Relaxed surfaces of Mg5GaIn2 (I4/mcm)

Miller indices refer to the conventional cell with roughly a = 11.1 Å, c = 5.6 Å. A slab's termination, or an adsorbate's site, needn't be the most stable one. Unless it was free, the lattice is the bulk crystal's, which may come from another functional.

A (101) slab (6 Ga, 12 In and 30 Mg atoms), relaxed in r2SCAN:
48
Lattice="8.3777 0 0 0.9544 8.3231 0 0 0 28.7289" pbc="T T F"
Mg 1.904 4.733 7.682
Mg 7.376 6.076 7.745
In 6.328 0.71 7.914
In 4.365 6.253 7.998
Mg 4.877 3.286 8.077
Ga 2.245 2.021 8.201
Mg 1.801 7.849 8.387
Mg 8.023 2.914 8.987
Mg 3.926 0.292 9.739
In 8.918 5.462 10.326
Mg 5.949 5.431 10.373
Ga 1.378 1.215 10.642
Mg 2.924 3.667 10.559
Mg 8.105 8.258 10.858
In 5.61 2.423 11.016
Mg 2.933 6.813 11.438
Mg 8.254 3.082 12.292
In 5.605 7.387 12.677
Mg 3.119 1.594 12.989
Ga 0.501 0.393 13.078
Mg 5.184 4.505 13.056
Mg 8.303 6.269 13.355
In 2.242 4.441 13.498
Mg 6.235 1.252 13.986
Mg 3.097 7.071 14.743
In 7.09 3.883 15.23
Mg 1.029 2.054 15.374
Mg 4.149 3.818 15.673
Mg 6.214 6.729 15.74
Ga 8.831 7.93 15.651
In 3.727 0.936 16.052
Mg 1.078 5.241 16.437
Mg 6.399 1.51 17.291
In 3.723 5.9 17.713
Mg 1.227 0.065 17.871
Ga 7.954 7.108 18.087
Mg 6.408 4.656 18.17
In 0.414 2.861 18.403
Mg 3.383 2.892 18.356
Mg 5.406 8.031 18.99
Mg 1.309 5.41 19.742
Mg 7.531 0.474 20.342
Ga 7.087 6.302 20.528
In 4.967 2.07 20.731
Mg 4.455 5.037 20.652
In 3.004 7.613 20.815
Mg 1.956 2.247 20.984
Mg 7.428 3.59 21.047

A (211) slab (6 Ga, 12 In and 30 Mg atoms), relaxed in r2SCAN with the first 16 atoms held:
48
Lattice="8.3777 0 0 -2.8632 11.2229 0 0 0 25.0633" pbc="T T F"
Mg 4.334 8.007 10.911
Mg 6.243 0.233 11.206
Mg 1.042 1.859 11.18
Mg 3.234 4.665 11.596
Ga -2.386 10.276 11.596
In 0.284 4.981 11.909
In 3.712 1.872 12.53
Mg 6.382 3.222 12.526
Mg -0.867 8.001 12.537
In 1.803 9.351 12.533
In 5.23 6.242 13.155
Ga 7.9 0.947 13.467
Mg 2.28 6.558 13.467
Mg 4.473 9.364 13.883
Mg -0.728 10.99 13.857
Mg 1.18 3.216 14.153
Mg 6.294 4.401 7.515
Mg 5.585 7.46 7.581
Mg 0.01 9.316 7.658
Ga -0.229 6.507 7.933
Mg 5.118 0.202 8.034
In 2.912 8.552 8.086
In 2.105 1.135 8.167
In 3.608 5.559 8.663
Mg 5.363 10.424 8.784
In 7.258 2.057 8.9
Mg 1.009 4.145 8.925
Mg 4.291 2.657 9.619
Ga -1.387 8.326 9.826
Mg 1.261 7.256 10.232
Mg 6.303 5.603 10.301
Mg 0.198 10.677 10.539
Mg 5.317 0.546 14.524
Mg 4.253 3.967 14.831
Mg -0.789 5.62 14.762
Ga 6.901 2.897 15.237
Mg 1.223 8.565 15.444
Mg 4.506 7.078 16.138
In -1.744 9.166 16.163
Mg 0.151 0.798 16.279
In 1.906 5.664 16.401
In 3.409 10.088 16.896
In 2.603 2.671 16.978
Mg 0.397 11.021 17.029
Ga 5.744 4.716 17.131
Mg 5.505 1.907 17.405
Mg -0.07 3.763 17.483
Mg -0.78 6.822 17.549

A (001) slab (8 Ga, 16 In and 40 Mg atoms), relaxed in r2SCAN:
64
Lattice="11.1526 0 0 0 11.1526 0 0 0 25.6507" pbc="T T F"
Mg 0 5.576 6.92
Ga 0 0 7.61
In 9.263 3.758 8.245
In 1.89 7.394 8.245
Mg 0.751 2.511 8.62
Mg 10.402 8.642 8.62
Mg 3.193 4.813 8.693
Mg 7.96 6.339 8.693
In 3.64 1.951 8.816
In 7.513 9.202 8.816
Mg 8.732 0.884 8.857
Mg 6.443 3.194 8.912
Mg 4.71 7.959 8.912
Mg 2.421 10.269 8.857
Mg 5.576 0 9.788
Mg 0 5.576 9.852
Ga 5.576 5.576 10.136
Ga 0 0 10.193
In 1.833 3.719 11.307
In 9.319 7.433 11.307
Mg 10.288 2.47 11.379
Mg 8.001 4.74 11.4
Mg 3.152 6.413 11.4
Mg 0.865 8.682 11.379
Mg 2.463 0.847 11.565
In 7.41 1.838 11.574
Mg 4.731 3.176 11.572
Mg 6.422 7.977 11.572
In 3.742 9.315 11.574
Mg 8.689 10.306 11.565
Ga 0 0 12.788
Mg 5.576 0 12.848
Mg 0 5.576 12.803
Ga 5.576 5.576 12.863
Mg 0.845 2.401 14.078
In 9.318 3.738 14.077
Mg 3.113 4.729 14.086
Mg 8.04 6.423 14.086
In 1.834 7.414 14.077
Mg 10.307 8.752 14.078
Mg 8.728 0.836 14.251
In 3.743 1.857 14.344
Mg 6.441 3.106 14.272
Mg 4.712 8.046 14.272
In 7.41 9.296 14.344
Mg 2.424 10.316 14.251
Ga 0 0 15.515
Ga 5.576 5.576 15.458
Mg 5.576 0 15.799
Mg 0 5.576 15.863
Mg 10.286 2.383 16.739
Mg 0.866 8.77 16.739
In 1.936 3.626 16.834
Mg 7.997 4.693 16.794
Mg 3.155 6.46 16.794
In 9.216 7.527 16.834
Mg 2.383 0.763 16.958
Mg 4.826 3.066 17.03
Mg 6.327 8.087 17.03
Mg 8.769 10.389 16.958
In 7.466 1.818 17.406
In 3.687 9.335 17.406
Ga 5.576 5.576 18.041
Mg 5.576 0 18.73

A (321) slab (8 Ga, 16 In and 40 Mg atoms), relaxed in r2SCAN with the first 30 atoms held:
64
Lattice="8.3777 0 0 3.6056 15.4697 0 0 0 24.2875" pbc="T T F"
Mg 3.234 4.3 10.108
Ga 5.037 12.035 10.108
Mg 7.51 7.765 10.215
Mg 6.695 14.402 10.225
In 8.662 4.682 10.335
Mg 1.042 1.477 10.383
Mg 7.649 10.984 10.772
Mg 9.848 15.375 10.802
In 5.23 6.208 11.239
Mg 4.473 9.412 11.191
Mg 10.803 11.957 11.349
Mg 6.382 3.125 11.359
Mg 2.28 6.59 11.465
Ga 4.083 14.325 11.465
In 3.712 1.816 11.69
In 8.272 13.654 12.598
Ga 7.9 1.145 12.822
Mg 9.703 8.88 12.822
Mg 1.18 3.513 12.939
Mg 5.602 12.345 12.928
In 6.753 9.262 13.049
Mg 7.51 6.057 13.097
Mg 2.135 0.095 13.486
Mg 4.334 4.485 13.515
Mg 10.942 13.992 13.904
In 3.321 10.788 13.953
Mg 5.288 1.067 14.062
Mg 4.473 7.705 14.073
Ga 6.946 3.435 14.179
Mg 8.749 11.17 14.179
In 3.524 4.87 7.175
Ga 6.892 7.441 7.436
In 2.199 0.129 7.585
Mg 8.522 9.684 7.582
Mg 1.221 3.146 7.689
Mg 8.775 14.915 7.72
Mg 6.525 12.418 7.832
Mg 9.506 6.479 8.053
Mg 3.485 10.739 8.209
In 7.136 1.677 8.367
Mg 4.21 2.146 8.446
Mg 6.298 4.817 8.411
Ga 5.955 9.656 8.505
Mg 4.259 7.399 8.623
In 9.412 12.292 8.618
Mg 3.518 14.052 8.676
In 10.196 9.005 9.869
In 1.787 6.465 14.419
Mg 8.465 1.417 15.611
In 2.571 3.178 15.669
Mg 7.724 8.071 15.665
Ga 6.029 5.814 15.782
Mg 7.773 13.323 15.841
Mg 5.685 10.653 15.876
In 4.847 13.792 15.921
Mg 8.499 4.731 16.079
Mg 2.477 8.991 16.234
Mg 5.458 3.051 16.455
Mg 3.208 0.554 16.568
Mg 10.762 12.323 16.598
Mg 3.462 5.786 16.706
In 9.784 15.341 16.702
Ga 5.091 8.028 16.851
In 8.459 10.6 17.112

A (111) slab (10 Ga, 20 In and 50 Mg atoms), relaxed in r2SCAN:
80
Lattice="12.5045 0 0 -2.5577 12.2401 0 0 0 25.8294" pbc="T T F"
In 9.176 1.424 7.482
In 2.234 3.221 7.911
Mg 8.279 6.301 8
Mg 10.614 9.03 8.041
In 4.409 1.363 8.125
Mg 0.046 5.127 8.099
Mg 11.992 1.929 8.158
Mg 3.002 6.232 8.231
Mg 4.393 11.959 8.179
Ga 5.63 5.568 8.349
Ga -1.771 11.793 8.402
Mg 6.929 3.12 8.782
In 9.871 4.007 8.815
In 0.657 7.892 8.856
Mg 0.794 10.848 8.937
Mg 7.918 11.229 8.87
Mg 5.714 8.336 8.972
In 8.444 8.506 9.961
Mg 4.137 3.808 10.243
Mg 10.816 6.522 10.222
Mg 2.095 1.329 10.352
Mg 2.906 9.065 10.469
Mg 9.09 1.476 10.573
Ga 11.913 0.573 10.715
Ga 4.39 6.583 10.686
Mg 5.62 0.496 10.763
Mg 7.12 5.844 10.84
In 5.348 10.848 10.753
Mg -1.861 10.316 10.885
Mg -0.551 3.37 11.066
Mg 1.626 5.953 11.084
In 6.529 3.105 11.926
In 0.731 11.345 11.964
Mg 5.828 8.401 12.392
Mg 7.844 10.989 12.396
Mg 0.305 8.466 12.514
Mg 9.242 4.093 12.616
Mg 9.36 7.628 12.636
In 1.947 3.5 12.773
Ga 10.597 1.569 12.917
Ga 3.044 7.669 12.913
In -0.81 5.738 13.057
Mg 4.281 1.61 13.194
Mg 4.4 5.144 13.213
Mg 0.832 0.772 13.315
Mg 7.813 0.837 13.437
Mg 3.24 10.489 13.434
In 7.113 6.133 13.903
In 10.353 10.133 13.866
Mg -0.489 3.285 14.746
Mg 1.687 5.868 14.763
Mg 0.44 11.161 14.945
Mg 6.522 3.394 14.989
Ga 9.252 2.655 15.143
Ga 1.728 8.665 15.114
Mg 8.022 8.742 15.066
In 5.735 10.63 15.077
Mg 4.551 7.762 15.257
Mg 10.735 0.173 15.36
Mg -0.958 7.909 15.477
Mg 2.825 2.716 15.608
Mg 9.504 5.43 15.586
In 5.198 0.731 15.868
Mg 7.927 0.902 16.858
Mg -2.215 10.63 16.893
In 0.48 1.346 16.973
In 3.77 5.231 17.014
Mg 6.712 6.118 17.048
Mg 3.166 10.249 16.959
Ga 0.35 9.685 17.428
Ga 8.011 3.67 17.481
Mg 10.639 3.005 17.598
Mg 1.09 4.111 17.73
Mg 1.65 7.309 17.671
In 9.233 7.875 17.705
Mg 6.69 9.519 17.65
Mg 3.028 0.208 17.789
Mg 5.363 2.937 17.829
In -1.097 6.017 17.918
In 4.466 7.814 18.348

A (411) slab (10 Ga, 20 In and 50 Mg atoms), relaxed in r2SCAN with the first 24 atoms held:
80
Lattice="11.5824 0 0 1.2273 12.4441 0 0 0 25.4776" pbc="T T F"
In 10.125 9.376 10.707
Mg 1.649 5.477 10.909
Ga 2.263 11.699 10.909
Mg 6.914 10.049 10.987
Ga 10.547 0.745 12.129
Mg 5.896 2.395 12.05
Mg 11.161 6.967 12.129
In 2.685 3.068 12.331
Mg 9.195 11.947 12.542
Mg 4.052 10.144 12.567
Mg 8.194 5.043 12.718
In 2.402 7.71 12.738
In 6.265 7.712 12.74
Mg 12.056 10.38 12.76
Mg 11.056 3.475 12.936
Mg 4.616 5.278 12.911
In 5.983 12.355 13.147
Ga 8.476 2.234 13.349
Mg 9.09 8.456 13.349
Mg 1.544 0.584 13.427
Mg 1.754 5.374 14.49
Ga 6.405 3.723 14.569
Mg 7.019 9.945 14.569
In 10.125 6.047 14.771
Mg 8.129 0.409 7.371
Ga 8.083 7.16 7.437
Mg 3.536 8.96 7.452
In 11.762 9.927 7.525
In 3.022 1.753 7.72
Mg 5.496 6.074 7.705
Mg 0.918 4.075 7.843
In 10.383 2.131 7.925
Mg 8.448 4.47 7.896
Mg 5.972 11.618 7.861
Mg 8.795 9.858 8.083
Mg 2.475 11.889 8.129
Mg 5.928 2.45 8.222
In 2.394 6.472 8.168
Ga 6.235 8.778 8.224
Mg 10.861 7.152 8.446
Mg 3.683 3.948 9.543
Ga 4.322 10.243 9.743
Mg 11.217 11.99 9.716
In 6.653 0.143 9.955
Mg 1.67 8.943 10.087
Mg 0.751 2.044 10.249
In 10.392 4.731 10.198
In 6.415 4.764 10.266
Mg 8.126 7.195 10.281
Mg 4.487 7.434 10.332
Mg 3.578 0.547 10.51
Mg 8.647 2.348 10.508
Mg 10.376 0.63 14.97
Mg 3.863 2.432 14.967
Mg 4.181 7.988 15.146
Mg 6.689 0.935 15.229
Mg 12.124 8.228 15.196
In 2.253 10.659 15.212
In 9.858 10.691 15.28
Mg 6.998 6.48 15.391
In 0.788 2.836 15.522
Ga 4.346 5.18 15.735
Mg 9.033 3.433 15.762
Mg 4.985 11.475 15.934
Mg 9.389 8.271 17.032
Mg 1.512 0.529 17.256
Mg 6.192 3.534 17.348
Ga 2.433 6.645 17.254
In 6.274 8.951 17.309
Mg 11.455 5.564 17.394
In 8.639 0.848 17.552
Mg 2.696 3.805 17.616
Mg 11.802 10.953 17.582
Mg 7.749 11.348 17.635
In 4.419 1.225 17.758
Mg 3.172 9.349 17.773
In 8.488 5.496 17.953
Mg 5.132 6.462 18.025
Ga 12.167 8.262 18.041
Mg 10.894 2.569 18.107

A (112) slab (8 Ga, 16 In and 40 Mg atoms), relaxed in r2SCAN:
64
Lattice="8.3777 0 0 0 15.7721 0 0 0 24.987" pbc="T T F"
In 5.491 0.97 7.497
Ga 1.664 15.639 7.607
Mg 7.369 14.511 7.824
In 7.961 11.605 8.047
Mg 6.9 8.851 8.096
Mg 5.123 11.687 8.177
Mg 5.267 3.844 8.272
Mg 8.263 2.207 8.353
Mg 8.031 5.534 8.408
In 2.136 4.084 8.745
Mg 1.818 13.21 9.039
Mg 1.741 10.038 9.097
In 4.531 14.423 9.254
Mg 3.129 1.382 9.42
Mg 2.864 6.818 9.472
In 4.465 9.248 9.771
Ga 0.243 7.809 9.962
Ga 0.505 15.697 9.982
Mg 6.175 0.95 10.531
Mg 6 6.773 10.488
In 6.954 3.864 10.767
Mg 7.207 13.423 10.799
Mg 7.2 10.202 10.876
Mg 4 4.024 11.022
Mg 4.188 11.949 11.045
Mg 1.038 2.36 11.558
Mg 0.927 5.578 11.58
In 1.265 11.783 11.706
Mg 2.066 8.913 11.974
Mg 2.318 14.592 11.974
Ga 8.032 15.733 12.445
In 3.758 1.388 12.451
In 3.665 6.498 12.536
Ga 7.769 7.925 12.541
Mg 5.105 9.066 13.013
Mg 5.357 14.745 13.013
In 6.158 11.875 13.281
Mg 6.496 2.308 13.407
Mg 6.385 5.526 13.429
Mg 3.236 11.709 13.942
Mg 3.424 3.862 13.965
Mg 0.223 13.457 14.111
In 0.469 4.022 14.22
Mg 0.216 10.235 14.188
Mg 1.423 1.113 14.499
Mg 1.248 6.936 14.456
Ga 7.18 0.077 15.025
Ga 6.918 7.961 15.005
In 2.958 14.41 15.216
Mg 4.559 1.068 15.515
Mg 4.295 6.504 15.567
In 2.892 9.236 15.733
Mg 5.605 10.448 15.948
Mg 5.683 13.62 15.89
In 5.287 3.802 16.242
Mg 7.77 2.352 16.579
Mg 7.538 5.679 16.634
Mg 2.156 4.042 16.715
Mg 2.301 11.971 16.81
In 7.84 12.053 16.94
Mg 0.523 14.808 16.891
Mg 0.054 9.147 17.163
Ga 5.759 8.019 17.38
In 1.932 6.916 17.49

A (301) slab (8 Ga, 16 In and 40 Mg atoms), relaxed in r2SCAN with the first 22 atoms held:
64
Lattice="11.1526 0 0 5.5763 10.1517 0 0 0 26.7679" pbc="T T F"
Mg 8.766 2.814 11.144
Mg 10.331 6.036 11.39
In 7.434 5.746 11.832
In 9.295 9.131 11.83
Mg 6.398 8.841 12.271
Mg 2.386 1.912 12.517
Mg 5.576 3.544 12.607
Ga 11.153 3.544 12.607
Mg 13.539 5.177 12.698
Mg 11.974 8.399 12.943
In 7.434 1.343 13.383
In 14.871 8.109 13.385
Mg 10.331 1.052 13.825
Mg 8.766 4.275 14.07
Mg 5.576 5.907 14.161
Ga 11.153 5.907 14.161
Mg 8.766 7.54 14.251
Mg 4.755 0.611 14.497
In 1.858 0.32 14.938
In 3.719 3.705 14.936
Mg 11.974 3.415 15.378
Mg 13.539 6.638 15.623
In 1.909 2.79 7.457
Mg 4.701 1.865 7.881
Mg 11.406 6.11 8.027
Mg 3.296 5.311 8.072
Ga 5.512 6.872 8.099
Mg 14.351 8.581 8.133
Mg 10.465 1.424 8.434
In 7.497 1.326 8.53
In 9.172 4.431 8.692
Mg 10.924 8.99 9.062
Mg 6.312 4.316 9.189
Mg 8.057 7.325 9.268
Ga 5.723 9.026 9.384
Mg 2.418 0.53 9.551
Mg 11.955 3.744 10.027
In 3.717 3.416 10.331
In 12.964 7.115 10.328
Mg 4.697 6.559 10.863
Mg 5.661 1.118 10.961
Mg 14.342 9.832 10.976
Ga 11.202 1.126 11.112
Ga 11.103 8.326 15.656
Mg 5.491 8.333 15.807
Mg 13.54 9.772 15.792
Mg 6.455 2.893 15.905
In 9.341 2.336 16.44
In 7.436 6.035 16.437
Mg 10.35 5.707 16.741
Mg 8.735 8.922 17.217
Ga 5.429 0.425 17.384
Mg 3.096 2.127 17.499
Mg 4.84 5.136 17.579
Mg 11.381 0.462 17.706
In 13.133 5.02 18.076
In 14.808 8.126 18.238
Mg 11.84 8.028 18.334
Mg 7.954 0.871 18.635
Ga 5.641 2.579 18.669
Mg 10.899 3.342 18.741
Mg 7.856 4.141 18.696
Mg 6.452 7.587 18.887
In 9.243 6.662 19.311

A (110) slab (16 Ga, 32 In and 80 Mg atoms), relaxed in r2SCAN:
128
Lattice="11.5824 0 0 4.9857 15.4022 0 0 0 30.1121" pbc="T T F"
Mg 9.472 4.786 6.843
Mg 12.495 4.876 6.898
In 10.929 2.178 7.29
In 11.036 7.482 7.28
In 6.686 4.801 7.427
In 3.715 4.869 7.416
Mg 8.05 2.167 7.898
Mg 13.925 7.506 7.918
Mg 9.752 10.057 8.771
Mg 5.634 15.007 8.784
Mg 8.637 6.969 8.947
Mg 12.995 10.538 8.912
Mg 13.945 14.482 8.948
Mg 1.737 2.654 8.951
Mg 5.054 2.898 9.162
Mg 5.329 6.757 9.175
In 7.716 12.541 9.306
In 6.458 0.382 9.649
In 10.943 4.794 9.587
In 3.937 9.298 9.7
Mg 4.658 12.145 9.728
Mg 10.784 12.921 9.775
Mg 6.856 9.574 9.941
Mg 3.547 0.081 9.966
Mg 10.221 1.751 10.22
Mg 11.723 7.859 10.205
Mg 7.79 4.241 10.285
Mg 2.568 5.375 10.257
Ga 13.523 12.479 10.926
Ga 11.312 10.51 11.117
Ga 15.659 14.511 11.138
Ga 1.192 0.964 11.249
Ga 9.19 8.666 11.225
Ga 3.214 2.787 11.335
Ga 5.175 4.821 11.317
Ga 7.158 6.836 11.344
Mg 8.787 11.376 12.106
Mg 6.604 13.691 12.14
Mg 5.858 2.112 12.215
Mg 12.117 3.627 12.197
Mg 9.827 5.979 12.187
Mg 4.515 7.524 12.214
Mg 13.864 9.841 12.201
Mg 13.082 15.175 12.157
In 5.435 10.691 12.31
In 9.974 14.431 12.359
In 12.999 6.741 12.517
In 8.958 2.845 12.559
Mg 11.741 12.298 13.288
Mg 15.197 12.758 13.342
Mg 11.053 8.784 13.407
Mg 10.88 0.814 13.455
Mg 2.973 0.99 13.51
Mg 3.352 4.708 13.5
Mg 7.028 4.859 13.483
Mg 7.424 8.685 13.451
Mg 8.76 13.447 14.935
In 1.183 2.876 15.044
In 5.395 6.769 15.048
Mg 4.551 9.652 14.974
In 9.426 10.611 15.037
Mg 6.611 11.584 14.959
In 5.071 2.866 15.075
Mg 9.947 3.825 15.138
Mg 11.982 5.778 15.058
In 9.102 6.708 15.065
Mg 2.515 7.699 15.054
In 13.314 10.601 15.068
In 13.488 14.426 15.051
In 5.995 14.454 15.061
Mg 5.738 0.03 15.177
Mg 7.886 1.893 15.153
Mg 7.47 8.618 16.629
Mg 11.146 8.769 16.612
Mg 11.524 12.487 16.602
Mg 3.445 4.693 16.705
Mg 7.073 4.792 16.661
Mg 15.2 12.663 16.657
Mg 10.883 0.719 16.77
Mg 2.756 1.179 16.825
In 13.08 6.735 17.595
In 5.539 10.632 17.553
In 9.062 2.786 17.802
In 9.509 14.448 17.753
Mg 12.215 3.636 17.911
Mg 9.983 5.953 17.898
Mg 4.67 7.498 17.925
Mg 13.962 9.85 17.916
Mg 8.639 11.365 17.897
Mg 5.71 2.101 18.006
Mg 6.401 13.704 17.955
Mg 12.879 15.188 17.972
Ga 7.339 6.641 18.768
Ga 9.322 8.656 18.795
Ga 11.283 10.69 18.777
Ga 5.307 4.811 18.887
Ga 13.306 12.513 18.863
Ga 3.185 2.967 18.995
Ga 15.406 14.368 18.974
Ga 0.974 0.998 19.186
Mg 6.707 9.236 19.827
Mg 2.774 5.618 19.907
Mg 11.929 8.102 19.855
Mg 4.276 11.725 19.892
Mg 10.95 13.396 20.147
Mg 7.641 3.903 20.171
Mg 3.713 0.556 20.337
Mg 9.839 1.332 20.384
In 10.56 4.179 20.412
In 3.554 8.683 20.525
In 8.039 13.095 20.463
In 6.781 0.936 20.806
Mg 9.168 6.72 20.937
Mg 9.444 10.579 20.951
Mg 1.502 2.939 21.2
Mg 5.86 6.508 21.165
Mg 12.76 10.823 21.161
Mg 5.538 14.398 21.164
Mg 4.745 3.42 21.341
Mg 13.849 13.872 21.329
Mg 12.154 5.971 22.195
Mg 6.447 11.31 22.214
In 10.783 8.608 22.696
In 7.811 8.676 22.685
In 3.461 5.995 22.832
In 15.151 11.299 22.822
Mg 13.584 8.601 23.214
Mg 5.025 8.691 23.269
